Crystal record: SrHgPBr (Pmm2)

The formula and the starting structure were drawn at random, so another structure may well be more stable.

Method
The geometry is from PBE+D3(BJ) (our DFT code, 420 eV cutoff) under symmetry constraints. Single-point runs followed with the hybrid HSE06@PBE (GPAW). Values from the machine-learned potential MACE-MPA-0+D3(BJ) follow a separate relaxation.

Computing times, on virtual CPUs of a shared Intel Xeon (Granite Rapids) server
Method | k-points | One run
PBE+D3(BJ) (our DFT code) | 7×5×7 | 14 s on 1 CPU
r2SCAN+D3(BJ) (our DFT code) | 7×5×7 | 32 s on 1 CPU
HSE06@PBE (GPAW) | 4×3×4 | not given
MACE-MPA-0+D3(BJ) | n/a | under 1 s on 1 CPU
One run is the wall time to compute the 4-atom cell from scratch, at fixed geometry with those k-points, plus any analysis of its bands, orbitals and charges, which differs between methods.

Spin-orbit coupling is left out of the properties listed below, though the crystal holds Hg. The formation energy's elemental references include the Br2 molecule and orthorhombic P. In PBE+D3(BJ), the valence edge lies off the points of symmetry and was only roughly located, which at times puts the hole mass 10% or more off.

Properties
Band gap (eV): PBE+D3(BJ) gives 0.47, HSE06@PBE gives 0.94
Formation energy (eV/atom): PBE+D3(BJ) gives −0.937, MACE-MPA-0+D3(BJ) gives −0.958
Volume per atom (Å³): PBE+D3(BJ) gives 29.23, MACE-MPA-0+D3(BJ) gives 30.54
Bulk modulus (GPa): PBE+D3(BJ) gives 24, MACE-MPA-0+D3(BJ) gives 31
Harmonic-mean electron mass (m_e): PBE+D3(BJ) gives 0.284
Harmonic-mean hole mass (m_e): PBE+D3(BJ) gives 0.97

In PBE+D3(BJ) the gap is indirect; the valence edge is mainly P p; the conduction edge is mainly Hg p, Hg s and P p.

Stability
At 0 K, PBE+D3(BJ) finds no imaginary vibration at the zone centre.

Structure
The crystal is orthorhombic (Pmm2). Its primitive cell in extended XYZ format, in Å:
4
Lattice="0 0 4.5331 5.9175 0 0 0 4.3592 0" pbc="T T T"
P 2.959 2.405 0
Br 0 0.879 2.267
Sr 0 3.121 0
Hg 2.959 3.343 2.267

Sr has 4 Br at 3.10 to 3.19 and 2 P at 3.04 Å.